Relaxed structures: Pnma Ca2Si(100) on I4/mmm Ca4Bi2O(001)

1 cell of Ca2Si(100) on 2 of Ca4Bi2O(001), with [010] along [010]; the film is strained by +5.0% and −1.8% in the plane and −1.4% along its normal. The learned potential PET-MAD placed the film on the substrate, for up to three pairs of terminations. DFT then relaxed up to 6 Å on each side of the interface, with the rest of the substrate held and the rest of the film rigid, and the same atoms of each slab alone.

The interface (12 Bi, 48 Ca, 6 O and 12 Si atoms), relaxed in r2SCAN+rVV10:
78
Lattice="4.7218 0 0 0 9.4436 0 0 0 60.48" pbc="T T F"
Ca 4.719 0 7.552
Ca 4.719 4.722 7.552
Bi 2.355 2.361 7.695
Bi 2.355 7.083 7.695
O 4.721 4.72 10.013
O 4.721 9.442 10.013
Ca 2.358 -0.001 10.077
Ca 0 2.36 10.078
Ca 2.358 4.721 10.077
Ca 0 7.082 10.078
Bi 2.361 2.361 12.396
Bi 2.361 7.083 12.396
Ca 0 0 12.767
Ca 0 4.722 12.767
Ca 2.361 2.361 15.625
Ca 2.361 7.083 15.625
Bi 0 0 15.997
Bi 0 4.722 15.997
Ca 2.361 0 18.313
Ca 0 2.361 18.313
O 2.361 2.361 18.313
Ca 2.361 4.722 18.313
Ca 0 7.083 18.313
O 2.361 7.083 18.313
Bi 0 0 20.629
Bi 0 4.722 20.629
Ca 2.361 2.361 21
Ca 2.361 7.083 21
Ca 0 0 23.858
Ca 0 4.722 23.858
Bi 2.361 2.361 24.23
Bi 2.361 7.083 24.23
O 0 0.006 26.21
Ca 2.361 0.01 26.518
Ca 2.361 4.719 26.539
Ca 0 7.155 26.534
Ca 0 2.289 26.556
O 0.001 4.708 26.71
Bi 2.361 7.184 28.79
Bi 2.362 2.287 28.912
Ca 0.001 4.696 29.118
Ca 0 0.028 30.204
Ca 2.365 6.42 31.682
Ca 2.364 2.821 31.985
Si 0.004 4.731 32.797
Si 2.366 9.347 32.886
Ca 0.005 7.769 33.757
Ca 0.004 1.98 34.555
Ca 2.365 5.228 34.975
Ca 2.366 9.039 35.993
Si 2.365 2.578 36.696
Si 0.005 7.28 36.736
Ca 0.003 4.289 37.407
Ca 0.005 0.576 38.433
Ca 2.367 6.648 38.709
Ca 2.365 2.933 39.734
Si 0.004 4.637 40.438
Si 2.366 9.365 40.44
Ca 0.006 7.652 41.146
Ca 0.005 1.923 42.173
Ca 2.365 5.293 42.447
Ca 2.367 9.008 43.474
Si 2.365 2.578 44.179
Si 0.005 7.304 44.186
Ca 0.003 4.289 44.889
Ca 0.005 0.576 45.915
Ca 2.367 6.648 46.191
Ca 2.365 2.933 47.216
Si 0.004 4.637 47.921
Si 2.366 9.365 47.923
Ca 0.006 7.636 48.587
Ca 0.008 1.896 49.662
Ca 2.368 5.296 49.999
Ca 2.369 8.8 50.895
Si 0.007 7.224 51.569
Si 2.363 2.403 51.906
Ca 4.719 4.394 52.527
Ca 0 0.667 53.047

The strained slab of Pnma Ca2Si(100) alone (24 Ca and 12 Si atoms), relaxed in r2SCAN+rVV10:
36
Lattice="4.7218 0 0 0 9.4436 0 0 0 34.56" pbc="T T F"
Ca 2.366 6.54 6.514
Ca 2.366 2.829 7.013
Si 0.005 4.822 7.664
Si 2.366 0.003 8.041
Ca 0.006 7.859 8.667
Ca 0.006 1.925 9.544
Ca 2.367 5.323 9.927
Ca 2.368 9.037 10.996
Si 2.369 2.592 11.649
Si 0.007 7.261 11.685
Ca 0.007 4.303 12.359
Ca 0.008 0.589 13.386
Ca 2.37 6.662 13.662
Ca 2.368 2.947 14.687
Si 0.007 4.651 15.391
Si 2.369 9.379 15.393
Ca 0.01 7.666 16.099
Ca 0.009 1.937 17.125
Ca 2.368 5.307 17.4
Ca 2.37 9.021 18.426
Si 2.369 2.592 19.131
Si 0.009 7.318 19.139
Ca 0.007 4.303 19.841
Ca 0.008 0.589 20.868
Ca 2.37 6.662 21.144
Ca 2.368 2.947 22.169
Si 0.007 4.651 22.873
Si 2.369 9.379 22.875
Ca 0.009 7.65 23.54
Ca 0.012 1.91 24.614
Ca 2.371 5.31 24.952
Ca 2.372 8.814 25.847
Si 0.011 7.238 26.522
Si 2.366 2.417 26.858
Ca 0.001 4.408 27.48
Ca 0.003 0.681 27.999
